Relaxed surfaces of PdPtS2 (P42/m)

Miller indices refer to the conventional cell with roughly a = 6.4 Å, c = 6.6 Å. A slab's termination, or an adsorbate's site, needn't be the most stable one. Unless it was free, the lattice is the bulk crystal's, which may come from another functional.

A (120) slab (32 Pd, 32 Pt and 64 S atoms), relaxed in r2SCAN+rVV10:
128
Lattice="13.1787 0 0 0 14.3976 0 0 0 25.7981" pbc="T T F"
Pd 0 10.921 7.748
S 4.825 8.943 7.933
S 8.354 8.943 7.933
S 1.657 9.087 7.906
S 11.521 9.087 7.906
S 1.575 2.153 8.223
S 4.955 2.207 8.182
S 8.224 2.207 8.182
S 11.604 2.153 8.223
Pt 0 6.303 8.209
Pd 3.19 7.304 8.333
Pd 9.989 7.304 8.333
Pt 3.22 3.665 8.586
Pt 9.959 3.665 8.586
Pt 3.328 10.598 8.647
Pt 9.851 10.598 8.647
S 5.063 12.101 8.795
S 8.116 12.101 8.795
Pd 1.713 14.378 8.836
Pd 4.784 14.395 8.84
Pd 8.395 14.395 8.84
Pd 11.466 14.378 8.836
S 4.504 5.552 8.864
S 8.674 5.552 8.864
S 1.558 12.075 8.985
S 11.621 12.075 8.985
S 1.826 5.528 9.1
S 11.352 5.528 9.1
Pt 6.589 5.738 9.452
Pt 6.589 8.573 9.455
Pt 0 8.68 9.553
Pd 6.589 2.927 9.713
Pd 0 2.829 9.786
Pt 6.589 11.524 10.454
Pt 0 11.545 10.696
S 1.776 0.256 11.129
S 4.791 0.269 11.09
S 8.388 0.269 11.09
S 11.402 0.256 11.129
S 1.516 8.13 11.247
S 5.047 8.114 11.18
S 8.132 8.114 11.18
S 11.663 8.13 11.247
Pd 4.735 5.793 11.338
Pd 8.444 5.793 11.338
Pt 3.285 2.007 11.44
Pt 9.894 2.007 11.44
Pd 1.68 5.792 11.437
Pd 11.499 5.792 11.437
S 1.473 3.444 11.549
S 11.706 3.444 11.549
S 5.079 3.458 11.492
S 8.1 3.458 11.492
Pt 3.301 9.575 11.498
Pt 9.877 9.575 11.498
Pd 3.302 12.964 11.568
Pd 9.877 12.964 11.568
S 4.836 11.276 11.996
S 8.343 11.276 11.996
S 1.824 11.271 12.11
S 11.355 11.271 12.11
Pt 6.589 14.371 12.512
Pt 0 14.328 12.579
Pd 6.589 8.614 12.858
Pd 0 8.663 12.94
Pt 6.589 2.949 13.219
Pt 0 2.906 13.286
S 4.766 6.006 13.688
S 8.413 6.006 13.688
S 1.754 6.001 13.802
S 11.425 6.001 13.802
Pd 3.288 4.313 14.23
Pd 9.891 4.313 14.23
S 5.116 13.833 14.249
S 8.062 13.833 14.249
Pt 3.288 7.702 14.3
Pt 9.891 7.702 14.3
S 1.51 13.82 14.306
S 11.668 13.82 14.306
Pt 3.305 0.872 14.358
Pt 9.874 0.872 14.358
Pd 4.91 11.485 14.361
Pd 8.269 11.485 14.361
Pd 1.855 11.484 14.461
Pd 11.324 11.484 14.461
S 5.073 9.148 14.551
S 8.105 9.148 14.551
S 1.542 9.163 14.618
S 11.636 9.163 14.618
S 1.799 2.61 14.708
S 4.813 2.623 14.669
S 8.366 2.623 14.669
S 11.38 2.61 14.708
Pt 6.589 5.732 15.102
Pt 0 5.753 15.345
Pd 6.589 0.05 16.012
Pd 0 14.35 16.085
Pt 6.589 8.597 16.245
Pt 0 8.704 16.343
Pt 0 11.539 16.346
S 4.763 11.749 16.698
S 8.416 11.749 16.698
S 5.032 5.202 16.813
S 8.147 5.202 16.813
S 2.085 11.725 16.934
S 11.094 11.725 16.934
Pd 1.805 2.882 16.958
Pd 4.876 2.899 16.962
Pd 8.302 2.899 16.962
Pd 11.373 2.882 16.958
S 1.527 5.176 17.004
S 11.652 5.176 17.004
Pt 3.262 6.679 17.151
Pt 9.917 6.679 17.151
Pt 3.37 13.612 17.212
Pt 9.809 13.612 17.212
Pd 3.4 9.973 17.465
Pd 9.779 9.973 17.465
S 1.634 0.672 17.616
S 5.014 0.727 17.575
S 8.164 0.727 17.575
S 11.544 0.672 17.616
Pt 6.589 10.974 17.589
S 4.932 8.19 17.892
S 8.247 8.19 17.892
S 1.764 8.334 17.865
S 11.414 8.334 17.865
Pd 6.589 6.356 18.05

A (120) slab (16 Pd, 16 Pt and 32 S atoms), relaxed in r2SCAN+rVV10 with the first 28 atoms held:
64
Lattice="6.5893 0 0 0 14.3976 0 0 0 25.2695" pbc="T T F"
Pt 0 11.551 10.548
S 1.79 0.247 10.916
S 4.799 0.247 10.916
S 1.504 8.095 11.212
S 5.085 8.095 11.212
Pt 3.295 1.968 11.426
Pd 1.647 5.759 11.459
Pd 4.942 5.759 11.459
Pt 3.295 9.55 11.492
Pd 3.295 12.958 11.459
S 1.504 3.423 11.706
S 5.085 3.423 11.706
S 1.79 11.271 12.003
S 4.799 11.271 12.003
Pt 0 14.365 12.37
Pd 0 8.639 12.899
Pt 0 2.913 13.428
S 1.79 6.006 13.795
S 4.799 6.006 13.795
S 1.504 13.854 14.092
S 5.085 13.854 14.092
Pd 3.295 4.319 14.339
Pt 3.295 7.727 14.306
Pd 1.647 11.518 14.339
Pd 4.942 11.518 14.339
Pt 3.295 0.911 14.372
S 1.504 9.182 14.586
S 5.085 9.182 14.586
Pd 0 10.745 7.669
S 1.696 8.98 7.87
S 4.893 8.98 7.87
S 1.554 2.223 8.271
S 5.035 2.223 8.271
Pt 0 6.104 8.336
Pd 3.295 7.165 8.352
Pt 3.295 10.547 8.583
Pt 3.295 3.628 8.707
Pd 1.698 14.391 8.667
Pd 4.891 14.391 8.667
S 1.543 12.045 8.811
S 5.046 12.045 8.811
S 1.921 5.481 9.15
S 4.669 5.481 9.15
Pt 0 8.584 9.488
Pd 0 2.864 9.914
S 1.806 2.63 14.801
S 4.784 2.63 14.801
Pt 0 5.797 15.332
Pd 0 0.053 15.879
Pt 0 8.612 16.298
S 1.879 11.803 16.641
S 4.71 11.803 16.641
Pd 1.752 2.937 17.021
Pd 4.837 2.937 17.021
S 1.534 5.241 17.011
S 5.056 5.241 17.011
Pt 3.295 13.659 17.081
Pt 3.295 6.72 17.156
Pd 3.295 10.073 17.358
S 1.565 0.693 17.516
S 5.025 0.693 17.516
Pt 0 11.033 17.494
S 1.743 8.35 17.852
S 4.846 8.35 17.852

A (121) slab (16 Pd, 16 Pt and 32 S atoms), relaxed in r2SCAN+rVV10:
64
Lattice="9.2129 0 0 0.2129 11.2379 0 0 0 24.397" pbc="T T F"
S 5.049 8.12 7.183
S 8.934 2.718 7.376
Pd 1.169 0.976 7.847
S 2.613 10.213 7.79
Pt 3.572 6.623 8.003
S 6.886 5.236 8.101
Pd 6.927 1.934 8.218
Pd 7.108 7.591 8.159
S 7.28 9.954 8.3
Pt 4.915 10.165 8.261
Pt 9.174 4.812 8.373
S 2.258 4.764 8.639
Pt 1.463 8.538 8.837
Pd 3.503 2.851 9.048
S 4.973 1.064 9.153
S 9.043 6.956 9.283
S 0.354 0.634 9.91
S 4.459 6.557 10.036
Pd 5.942 4.779 10.203
S 7.161 2.779 10.325
Pt 8.216 10.263 10.416
Pt 0.203 2.754 10.834
Pd 2.496 5.671 10.846
S 2.38 9.008 10.828
Pd 2.346 0.07 10.934
Pt 4.691 8.68 10.86
S 2.503 2.374 11.057
Pt 5.894 1.067 11.309
S 6.944 8.595 11.38
Pd 8.237 6.636 11.492
S 0.526 4.855 11.78
S 4.548 10.734 11.983
S 5.091 4.363 12.414
S 9.112 10.243 12.617
Pd 1.401 8.461 12.905
S 2.694 6.503 13.017
Pt 3.531 2.793 13.088
S 6.923 1.485 13.34
Pd 7.079 3.789 13.463
Pt 4.948 6.417 13.537
Pt 9.223 1.106 13.563
S 7.259 6.089 13.569
Pd 7.142 9.427 13.551
Pt 1.423 4.835 13.981
S 2.265 1.081 14.072
Pd 3.697 10.319 14.194
S 5.179 8.54 14.361
S 9.071 3.226 14.487
S 0.596 8.142 15.114
S 4.453 2.796 15.244
Pd 5.922 1.009 15.349
Pt 8.176 6.56 15.56
S 7.381 10.334 15.758
Pt 0.465 10.285 16.024
Pt 4.723 4.933 16.136
S 2.359 5.143 16.097
Pd 2.499 1.925 16.179
Pd 2.53 7.507 16.238
S 2.753 9.862 16.296
Pt 6.066 8.475 16.394
Pd 8.257 2.884 16.549
S 7.026 4.884 16.607
S 0.492 1.142 17.021
S 4.589 6.978 17.214

A (110) slab (12 Pd, 12 Pt and 24 S atoms), relaxed in r2SCAN+rVV10 with the first 22 atoms held:
48
Lattice="6.5893 0 0 0 9.1058 0 0 0 27.9388" pbc="T T F"
S 1.504 0.504 11.675
S 5.085 0.504 11.675
Pd 0 2.276 11.693
S 1.504 4.049 11.71
S 5.085 4.049 11.71
Pd 3.295 6.829 11.693
Pt 0 5.52 12.739
Pt 3.295 3.323 13.002
S 1.79 6.812 13.465
S 4.799 6.812 13.465
Pd 1.647 0 13.969
Pd 4.942 0 13.969
S 1.79 2.294 14.474
S 4.799 2.294 14.474
Pt 3.295 5.783 14.937
Pt 0 3.586 15.199
Pd 3.295 2.276 16.246
S 1.504 5.057 16.228
S 5.085 5.057 16.228
Pd 0 6.829 16.246
S 1.504 8.601 16.263
S 5.085 8.601 16.263
S 1.702 8.81 7.073
S 4.888 8.81 7.073
Pd 3.295 1.372 7.437
Pt 0 0.867 8.219
Pt 3.295 7.73 8.436
S 1.739 2.271 8.919
S 4.851 2.271 8.919
Pd 1.582 4.537 9.48
Pd 5.007 4.537 9.48
S 1.76 6.805 9.907
S 4.83 6.805 9.907
Pt 3.295 1.276 10.408
Pt 0 8.13 10.627
Pt 0 0.985 17.218
Pt 3.295 7.876 17.666
S 1.733 2.327 18.049
S 4.856 2.327 18.049
Pd 1.54 4.639 18.46
Pd 5.05 4.639 18.46
S 1.778 6.816 19.111
S 4.811 6.816 19.111
Pt 3.295 1.24 19.454
Pt 0 8.143 19.719
Pd 0 2.001 19.899
S 1.531 0.53 20.781
S 5.058 0.53 20.781

A (101) slab (12 Pd, 12 Pt and 24 S atoms), relaxed in r2SCAN+rVV10:
48
Lattice="6.4388 0 0 0 9.2129 0 0 0 27.8298" pbc="T T F"
S 4.51 4.471 7.356
Pt 4.789 6.76 7.44
S 5.053 9.006 7.355
Pt 3.432 1.074 8.423
Pd 6.362 3.594 8.402
S 1.284 7.333 9.087
Pd 0.056 0.094 9.218
S 1.994 2.727 9.176
Pd 3.172 4.715 9.297
S 5.202 1.99 9.464
S 4.411 6.633 9.6
Pt 2.999 8.235 10.414
Pd 0.004 5.94 10.516
S 1.237 0.317 11.218
S 1.974 4.906 11.276
Pt 1.667 2.596 11.483
Pt 4.751 2.322 11.724
S 4.448 0.014 11.952
S 5.164 4.592 11.987
Pd 6.428 8.241 12.745
Pt 3.407 5.893 12.822
S 1.259 2.872 13.753
S 1.976 7.47 13.772
Pd 3.219 0.213 13.915
Pd 0 4.819 13.915
S 4.463 2.168 14.058
S 5.18 6.767 14.077
Pt 3.032 3.745 15.008
Pd 0.011 1.398 15.085
S 1.275 5.047 15.843
S 1.991 0.412 15.878
Pt 1.688 7.316 16.106
Pt 4.772 7.043 16.347
S 5.202 0.109 16.612
S 4.465 4.732 16.553
Pd 6.435 3.698 17.314
Pt 3.44 1.404 17.416
S 2.028 3.006 18.23
S 1.237 7.648 18.366
Pd 3.267 4.924 18.533
Pd 6.383 0.332 18.612
S 5.155 2.306 18.743
S 4.445 6.912 18.654
Pd 0.076 6.045 19.428
Pt 3.007 8.565 19.407
Pt 1.65 2.879 20.39
S 1.386 0.633 20.474
S 1.928 5.167 20.473
